Relaxed crystal structures

Hf5Ti17Sb2O48 (P1), relaxed in HSE06:
{"group": "P1", "cell": {"a": 14.994, "b": 5.577, "c": 9.3, "alpha": 90.15, "beta": 89.38, "gamma": 89.82}, "sites": [["Sb", "1a", 0.0031, 0.6719, 0.247], ["Sb", "1a", 0.5003, 0.8426, 0.4986], ["Hf", "1a", 0.0031, 0.1569, 0.9934], ["Hf", "1a", 0.3357, 0.1824, 0.0009], ["Hf", "1a", 0.6625, 0.1675, 0.9966], ["Hf", "1a", 0.1667, 0.8379, 0.5032], ["Hf", "1a", 0.8276, 0.8288, 0.5091], ["Ti", "1a", 0.4986, 0.8019, 0.0033], ["Ti", "1a", 0.1746, 0.8074, 0.9957], ["Ti", "1a", 0.8316, 0.8084, 0.9984], ["Ti", "1a", 0.9905, 0.1807, 0.5018], ["Ti", "1a", 0.3321, 0.1922, 0.4995], ["Ti", "1a", 0.6678, 0.1982, 0.5017], ["Ti", "1a", 0.1665, 0.337, 0.7502], ["Ti", "1a", 0.8294, 0.3162, 0.2428], ["Ti", "1a", 0.497, 0.3252, 0.7505], ["Ti", "1a", 0.5022, 0.3277, 0.2505], ["Ti", "1a", 0.8336, 0.3373, 0.759], ["Ti", "1a", 0.1673, 0.3172, 0.252], ["Ti", "1a", 0.0011, 0.6636, 0.7463], ["Ti", "1a", 0.3343, 0.6763, 0.2516], ["Ti", "1a", 0.6622, 0.6735, 0.7478], ["Ti", "1a", 0.6696, 0.6668, 0.25], ["Ti", "1a", 0.3326, 0.6697, 0.749], ["O", "1a", 0.2796, 0.3862, 0.3655], ["O", "1a", 0.7226, 0.3997, 0.6311], ["O", "1a", 0.6078, 0.385, 0.368], ["O", "1a", 0.3912, 0.3828, 0.6346], ["O", "1a", 0.9344, 0.3765, 0.3685], ["O", "1a", 0.0586, 0.3894, 0.6381], ["O", "1a", 0.1121, 0.612, 0.8633], ["O", "1a", 0.8701, 0.5745, 0.1139], ["O", "1a", 0.442, 0.6056, 0.8678], ["O", "1a", 0.5579, 0.6068, 0.1329], ["O", "1a", 0.7701, 0.6202, 0.8604], ["O", "1a", 0.2316, 0.6101, 0.1328], ["O", "1a", 0.1205, 0.116, 0.8739], ["O", "1a", 0.8871, 0.0908, 0.1231], ["O", "1a", 0.4508, 0.111, 0.8799], ["O", "1a", 0.5486, 0.1082, 0.1206], ["O", "1a", 0.7804, 0.1208, 0.8846], ["O", "1a", 0.2245, 0.1124, 0.1197], ["O", "1a", 0.2843, 0.8906, 0.3823], ["O", "1a", 0.7115, 0.8985, 0.6233], ["O", "1a", 0.6105, 0.8784, 0.3837], ["O", "1a", 0.3903, 0.8821, 0.6145], ["O", "1a", 0.9442, 0.9121, 0.4121], ["O", "1a", 0.0522, 0.8875, 0.6253], ["O", "1a", 0.2278, 0.134, 0.6107], ["O", "1a", 0.7699, 0.1245, 0.3898], ["O", "1a", 0.5545, 0.1201, 0.6094], ["O", "1a", 0.4449, 0.119, 0.3887], ["O", "1a", 0.8847, 0.1354, 0.6222], ["O", "1a", 0.1074, 0.1257, 0.3864], ["O", "1a", 0.0747, 0.8854, 0.0971], ["O", "1a", 0.9433, 0.8603, 0.8921], ["O", "1a", 0.3923, 0.8714, 0.1132], ["O", "1a", 0.6061, 0.867, 0.8883], ["O", "1a", 0.7209, 0.8682, 0.1121], ["O", "1a", 0.2825, 0.8816, 0.8825], ["O", "1a", 0.065, 0.372, 0.1388], ["O", "1a", 0.9406, 0.381, 0.8584], ["O", "1a", 0.3963, 0.3899, 0.1494], ["O", "1a", 0.6052, 0.3846, 0.8491], ["O", "1a", 0.718, 0.3717, 0.1497], ["O", "1a", 0.2759, 0.3956, 0.8566], ["O", "1a", 0.2294, 0.6207, 0.6416], ["O", "1a", 0.7735, 0.6163, 0.3556], ["O", "1a", 0.5544, 0.6198, 0.6343], ["O", "1a", 0.4445, 0.6197, 0.3651], ["O", "1a", 0.8927, 0.6163, 0.6471], ["O", "1a", 0.1168, 0.6066, 0.359]]}

Hf2Ti9SbO24 (P1), relaxed in HSE06:
{"group": "P1", "cell": {"a": 14.928, "b": 5.547, "c": 9.284, "alpha": 90.08, "beta": 88.79, "gamma": 90.03}, "sites": [["Sb", "1a", 0.9957, 0.1964, 0.4974], ["Sb", "1a", 0.1692, 0.8276, 0.4978], ["Hf", "1a", 0.5006, 0.8293, 0.4986], ["Hf", "1a", 0.3362, 0.173, -0.0049], ["Hf", "1a", 0.6637, 0.1696, 0.9989], ["Hf", "1a", 0.8318, 0.8021, 0.5037], ["Ti", "1a", -0.0005, 0.1711, 0.0053], ["Ti", "1a", 0.4996, 0.8044, -0.0023], ["Ti", "1a", 0.1654, 0.8238, 0.0088], ["Ti", "1a", 0.8356, 0.8244, 0.9921], ["Ti", "1a", 0.334, 0.1929, 0.5023], ["Ti", "1a", 0.67, 0.1918, 0.4952], ["Ti", "1a", 0.167, 0.3228, 0.7601], ["Ti", "1a", 0.8277, 0.3287, 0.2422], ["Ti", "1a", 0.5026, 0.3275, 0.7458], ["Ti", "1a", 0.4996, 0.3264, 0.2507], ["Ti", "1a", 0.837, 0.3289, 0.7561], ["Ti", "1a", 0.1676, 0.327, 0.2478], ["Ti", "1a", 0.9936, 0.6707, 0.2439], ["Ti", "1a", 0.0069, 0.6636, 0.7603], ["Ti", "1a", 0.336, 0.6631, 0.2472], ["Ti", "1a", 0.666, 0.6688, 0.747], ["Ti", "1a", 0.6668, 0.679, 0.2448], ["Ti", "1a", 0.3317, 0.6786, 0.7497], ["O", "1a", 0.2761, 0.379, 0.3633], ["O", "1a", 0.7285, 0.3933, 0.631], ["O", "1a", 0.6068, 0.3852, 0.365], ["O", "1a", 0.3921, 0.3896, 0.6302], ["O", "1a", 0.9255, 0.423, 0.3522], ["O", "1a", 0.0672, 0.4029, 0.6638], ["O", "1a", 0.1137, 0.6205, 0.8781], ["O", "1a", 0.889, 0.6277, 0.1273], ["O", "1a", 0.4408, 0.6123, 0.8637], ["O", "1a", 0.557, 0.6078, 0.1304], ["O", "1a", 0.7772, 0.6196, 0.8619], ["O", "1a", 0.2243, 0.6159, 0.1371], ["O", "1a", 0.1114, 0.1183, 0.8936], ["O", "1a", 0.8888, 0.1223, 0.112], ["O", "1a", 0.4518, 0.1095, 0.8776], ["O", "1a", 0.5481, 0.1066, 0.1186], ["O", "1a", 0.7821, 0.1153, 0.8835], ["O", "1a", 0.2198, 0.1164, 0.1153], ["O", "1a", 0.2818, 0.8705, 0.3865], ["O", "1a", 0.715, 0.8871, 0.6154], ["O", "1a", 0.6149, 0.893, 0.3772], ["O", "1a", 0.3842, 0.8928, 0.6192], ["O", "1a", 0.9445, 0.889, 0.3778], ["O", "1a", 0.0605, 0.8733, 0.6202], ["O", "1a", 0.2224, 0.1136, 0.6109], ["O", "1a", 0.7759, 0.1215, 0.3852], ["O", "1a", 0.5584, 0.1303, 0.6092], ["O", "1a", 0.4397, 0.1259, 0.3862], ["O", "1a", 0.8806, 0.1059, 0.6237], ["O", "1a", 0.1241, 0.0934, 0.3732], ["O", "1a", 0.0552, 0.8764, 0.1141], ["O", "1a", 0.9464, 0.8792, 0.8907], ["O", "1a", 0.3903, 0.8685, 0.1101], ["O", "1a", 0.6088, 0.8668, 0.8867], ["O", "1a", 0.7246, 0.8787, 0.1114], ["O", "1a", 0.2753, 0.8775, 0.8846], ["O", "1a", 0.0542, 0.3725, 0.1448], ["O", "1a", 0.9454, 0.3736, 0.8705], ["O", "1a", 0.3929, 0.3854, 0.1429], ["O", "1a", 0.6076, 0.3844, 0.8522], ["O", "1a", 0.7228, 0.392, 0.1373], ["O", "1a", 0.2771, 0.3922, 0.8538], ["O", "1a", 0.2263, 0.613, 0.6349], ["O", "1a", 0.7673, 0.6118, 0.3538], ["O", "1a", 0.5597, 0.6141, 0.6417], ["O", "1a", 0.4411, 0.6128, 0.3551], ["O", "1a", 0.9014, 0.5969, 0.645], ["O", "1a", 0.1063, 0.6005, 0.3689]]}
